Relaxed structures: Pm-3m Cu3Au(110) on Im-3m Ta(110)

3 cells of Cu3Au(110) on 8 of Ta(110), with [1-11] along [001]; the film is strained by +2.1% and +2.1% in the plane and −1.4% along its normal. The learned potential PET-MAD placed the film on the substrate, for up to three pairs of terminations. DFT then relaxed up to 6 Å on each side of the interface, with the rest of the substrate held and the rest of the film rigid, and the same atoms of each slab alone.

The interface (15 Au, 45 Cu and 40 Ta atoms), relaxed in r2SCAN+rVV10:
100
Lattice="3.8036 5.3791 0 -7.6072 5.3791 0 0 0 35.84" pbc="T T F"
Ta -0.95 2.687 6.635
Ta -4.754 5.377 6.635
Ta -1.901 5.377 6.635
Ta 0.952 5.377 6.635
Ta -5.705 8.066 6.635
Ta -2.852 8.066 6.635
Ta 0.001 8.066 6.635
Ta -3.803 10.756 6.635
Ta -1.902 1.344 8.84
Ta 0.951 1.344 8.84
Ta -5.705 4.034 8.84
Ta -2.852 4.034 8.84
Ta 0 4.034 8.84
Ta 2.853 4.034 8.84
Ta -3.803 6.723 8.84
Ta -0.951 6.723 8.84
Ta 0 0 11.204
Ta -3.804 2.69 11.204
Ta -0.951 2.69 11.204
Ta 1.902 2.69 11.204
Ta -4.755 5.379 11.204
Ta -1.902 5.379 11.204
Ta 0.951 5.379 11.204
Ta -2.853 8.069 11.204
Ta -2.838 4.047 13.514
Ta 0.01 4.06 13.501
Ta -6.632 6.744 13.488
Ta -3.789 6.741 13.524
Ta -0.963 6.707 13.525
Ta 1.881 6.704 13.488
Ta -4.762 9.388 13.501
Ta -1.913 9.401 13.514
Ta -0.038 0.035 15.659
Ta -3.825 2.708 15.717
Ta -0.908 2.655 15.66
Ta -4.729 5.36 15.717
Ta -1.862 5.303 15.934
Ta 0.93 5.419 15.906
Ta -5.68 8.029 15.908
Ta -2.888 8.145 15.933
Cu -2.274 2.774 17.811
Cu 0.107 3.682 17.785
Cu 2.752 4.392 17.784
Cu -6.278 5.304 17.811
Cu -3.588 6.385 17.802
Cu -1.162 7.067 17.803
Cu -0.471 1.349 18.72
Au -4.275 4.037 18.771
Cu -1.759 4.948 18.897
Au 0.85 5.873 18.901
Au -5.595 7.582 18.904
Cu -2.987 8.506 18.896
Cu 0.17 3.611 20.24
Cu 2.698 4.468 20.239
Cu -2.388 2.717 20.26
Cu -6.155 5.36 20.261
Cu -3.661 6.263 20.25
Cu -1.079 7.193 20.251
Au -0.468 1.35 21.45
Cu -4.271 4.039 21.448
Au -1.732 4.946 21.502
Cu 0.807 5.835 21.494
Cu -5.545 7.622 21.495
Au -3.007 8.512 21.501
Cu -2.369 2.694 22.78
Cu 0.167 3.591 22.78
Cu 2.702 4.488 22.78
Cu -6.173 5.384 22.78
Cu -3.637 6.28 22.78
Cu -1.101 7.177 22.78
Cu -0.467 1.35 24.079
Au -4.271 4.039 24.079
Cu -1.735 4.936 24.079
Au 0.801 5.832 24.079
Au -5.539 7.625 24.079
Cu -3.003 8.522 24.079
Cu -2.374 2.692 25.375
Cu 0.172 3.591 25.375
Cu 2.697 4.486 25.375
Cu -6.168 5.384 25.375
Cu -3.642 6.279 25.375
Cu -1.096 7.177 25.375
Au -0.466 1.348 26.632
Au -1.733 4.934 26.632
Au -3.001 8.52 26.632
Cu -4.271 4.04 26.653
Cu 0.801 5.833 26.653
Cu -5.539 7.626 26.653
Cu -2.361 2.695 27.999
Cu 0.163 3.588 27.999
Cu 2.71 4.488 27.999
Cu -6.176 5.381 27.999
Cu -3.629 6.281 27.999
Cu -1.105 7.174 27.999
Cu -0.465 1.349 29.161
Au -4.27 4.039 29.208
Cu -1.732 4.935 29.161
Au 0.802 5.832 29.208
Au -5.538 7.625 29.208
Cu -3 8.521 29.161

The strained slab of Pm-3m Cu3Au(110) alone (15 Au and 45 Cu atoms), relaxed in r2SCAN+rVV10:
60
Lattice="3.8036 5.3791 0 -7.6072 5.3791 0 0 0 25.6" pbc="T T F"
Cu -2.249 2.733 7.118
Cu 0.07 3.554 7.118
Cu 2.823 4.527 7.118
Cu -6.269 5.347 7.118
Cu -3.517 6.319 7.118
Cu -1.198 7.14 7.118
Cu -0.455 1.351 8.138
Au -4.258 4.04 8.089
Cu -1.723 4.937 8.138
Au 0.813 5.833 8.089
Au -5.526 7.626 8.089
Cu -2.991 8.523 8.138
Cu -2.384 2.687 9.534
Cu 0.205 3.602 9.534
Cu 2.687 4.479 9.534
Cu -6.134 5.395 9.534
Cu -3.652 6.273 9.534
Cu -1.063 7.188 9.534
Cu -4.26 4.041 10.748
Cu 0.812 5.834 10.748
Cu -5.528 7.627 10.748
Au -0.455 1.351 10.773
Au -1.723 4.937 10.773
Au -2.991 8.523 10.773
Cu -2.359 2.696 12.054
Cu 0.177 3.592 12.054
Cu 2.712 4.489 12.054
Cu -6.163 5.386 12.054
Cu -3.627 6.282 12.054
Cu -1.091 7.178 12.054
Cu -0.457 1.351 13.354
Au -4.261 4.041 13.354
Cu -1.725 4.937 13.354
Au 0.811 5.834 13.354
Au -5.529 7.627 13.354
Cu -2.993 8.523 13.354
Cu -2.364 2.694 14.649
Cu 0.182 3.593 14.649
Cu 2.707 4.487 14.649
Cu -6.158 5.386 14.649
Cu -3.632 6.28 14.649
Cu -1.086 7.179 14.649
Au -0.456 1.35 15.906
Cu -4.261 4.042 15.927
Au -1.723 4.936 15.906
Cu 0.811 5.835 15.927
Cu -5.529 7.628 15.927
Au -2.991 8.522 15.906
Cu -2.351 2.697 17.273
Cu 0.173 3.59 17.273
Cu 2.72 4.49 17.273
Cu -6.166 5.383 17.273
Cu -3.619 6.283 17.273
Cu -1.095 7.176 17.273
Cu -0.455 1.351 18.435
Cu -1.722 4.937 18.435
Cu -2.99 8.523 18.435
Au -4.26 4.04 18.482
Au 0.812 5.833 18.482
Au -5.528 7.626 18.482

The interface (15 Au, 45 Cu and 40 Ta atoms), relaxed in r2SCAN+rVV10:
100
Lattice="3.8036 5.3791 0 -7.6072 5.3791 0 0 0 35.84" pbc="T T F"
Ta -0.95 2.687 6.59
Ta -4.754 5.377 6.59
Ta -1.901 5.377 6.59
Ta 0.952 5.377 6.59
Ta -5.705 8.066 6.59
Ta -2.852 8.066 6.59
Ta 0.001 8.066 6.59
Ta -3.803 10.756 6.59
Ta -1.902 1.344 8.795
Ta 0.951 1.344 8.795
Ta -5.705 4.034 8.795
Ta -2.852 4.034 8.795
Ta 0 4.034 8.795
Ta 2.853 4.034 8.795
Ta -3.803 6.723 8.795
Ta -0.951 6.723 8.795
Ta 0 0 11.16
Ta -3.804 2.69 11.16
Ta -0.951 2.69 11.16
Ta 1.902 2.69 11.16
Ta -4.755 5.379 11.16
Ta -1.902 5.379 11.16
Ta 0.951 5.379 11.16
Ta -2.853 8.069 11.16
Ta -1.899 1.35 13.447
Ta 2.826 4.001 13.445
Ta -2.829 4.072 13.447
Ta 0.969 1.37 13.467
Ta -5.703 4.038 13.473
Ta -0.003 4.034 13.485
Ta -3.807 6.721 13.46
Ta -0.972 6.703 13.465
Ta -3.773 2.718 15.598
Ta 3.78 5.349 15.598
Ta 0.948 5.445 15.732
Ta -2.911 8.079 15.731
Ta -0.948 2.628 15.763
Ta -4.703 5.367 15.768
Ta 1.901 2.71 15.882
Ta -1.91 5.383 15.882
Cu -2.625 3.434 17.824
Cu 2.562 4.793 17.831
Cu -3.822 6.77 17.848
Au -0.023 4.087 17.887
Au -6.41 6.023 17.882
Au -1.262 7.597 17.889
Cu -0.728 1.869 19.122
Cu -4.522 4.564 19.097
Cu 0.674 6.344 19.095
Cu -3.153 9.035 19.096
Cu 1.872 2.765 19.187
Cu -1.906 5.454 19.177
Au -2.586 3.219 20.407
Cu -0.027 4.109 20.442
Au 2.527 5.001 20.413
Cu -6.372 5.909 20.442
Au -3.827 6.796 20.419
Cu -1.291 7.693 20.446
Cu -0.675 1.872 21.712
Cu 1.889 2.771 21.736
Cu -4.467 4.564 21.71
Cu -1.942 5.446 21.734
Cu 0.614 6.348 21.703
Cu -3.197 9.035 21.709
Cu -2.563 3.213 23.004
Au -0.028 4.11 23.004
Cu 2.508 5.006 23.004
Au -6.367 5.903 23.004
Cu -3.831 6.799 23.004
Au -1.296 7.696 23.004
Cu -0.662 1.868 24.304
Cu 1.874 2.765 24.304
Cu -4.465 4.558 24.304
Cu -1.93 5.454 24.304
Cu 0.606 6.351 24.304
Cu -3.197 9.04 24.304
Au -2.562 3.213 25.586
Cu -0.027 4.11 25.611
Au 2.51 5.006 25.586
Cu -6.366 5.903 25.611
Au -3.829 6.799 25.586
Cu -1.295 7.696 25.611
Cu -0.633 1.878 26.826
Cu 1.848 2.755 26.824
Cu -4.491 4.548 26.824
Cu -1.9 5.464 26.826
Cu 0.58 6.341 26.824
Cu -3.168 9.05 26.826
Cu -2.56 3.214 28.22
Cu 2.512 5.007 28.22
Cu -3.828 6.8 28.22
Au -0.024 4.11 28.271
Au -6.363 5.903 28.271
Au -1.292 7.696 28.271
Cu -0.767 1.83 29.242
Cu -4.353 4.596 29.241
Cu -2.035 5.416 29.242
Cu 0.718 6.389 29.241
Cu -5.621 8.182 29.241
Cu -3.303 9.002 29.242

The strained slab of Pm-3m Cu3Au(110) alone (15 Au and 45 Cu atoms), relaxed in r2SCAN+rVV10:
60
Lattice="3.8036 5.3791 0 -7.6072 5.3791 0 0 0 25.6" pbc="T T F"
Au -0.035 4.121 7.144
Au -6.374 5.912 7.144
Au -1.303 7.707 7.144
Cu -2.572 3.226 7.159
Cu 2.5 5.016 7.159
Cu -3.839 6.809 7.159
Cu -0.69 1.871 8.327
Cu 1.886 2.783 8.33
Cu -4.453 4.576 8.331
Cu -1.956 5.458 8.33
Cu 0.619 6.37 8.328
Cu -3.225 9.043 8.33
Au -2.569 3.224 9.687
Cu -0.034 4.121 9.682
Au 2.501 5.018 9.686
Cu -6.374 5.914 9.682
Au -3.838 6.81 9.687
Cu -1.302 7.707 9.682
Cu -0.664 1.881 10.957
Cu 1.863 2.775 10.958
Cu -4.476 4.567 10.958
Cu -1.932 5.467 10.958
Cu 0.594 6.361 10.957
Cu -3.2 9.053 10.958
Cu -2.57 3.224 12.242
Au -0.035 4.121 12.242
Cu 2.501 5.017 12.242
Au -6.374 5.914 12.242
Cu -3.838 6.81 12.242
Au -1.303 7.707 12.242
Cu -0.669 1.879 13.542
Cu 1.867 2.776 13.542
Cu -4.472 4.569 13.542
Cu -1.937 5.465 13.542
Cu 0.599 6.362 13.542
Cu -3.204 9.052 13.542
Au -2.568 3.224 14.824
Cu -0.034 4.121 14.849
Au 2.503 5.017 14.824
Cu -6.373 5.914 14.849
Au -3.836 6.81 14.824
Cu -1.302 7.707 14.849
Cu -0.639 1.889 16.064
Cu 1.841 2.766 16.063
Cu -4.498 4.559 16.063
Cu -1.907 5.475 16.064
Cu 0.573 6.353 16.063
Cu -3.175 9.061 16.064
Cu -2.567 3.225 17.458
Au -0.031 4.121 17.509
Cu 2.505 5.018 17.458
Au -6.37 5.914 17.509
Cu -3.834 6.811 17.458
Au -1.299 7.707 17.509
Cu -0.774 1.841 18.48
Cu 1.979 2.814 18.48
Cu -4.36 4.607 18.48
Cu -2.042 5.428 18.48
Cu 0.711 6.4 18.48
Cu -3.31 9.014 18.48
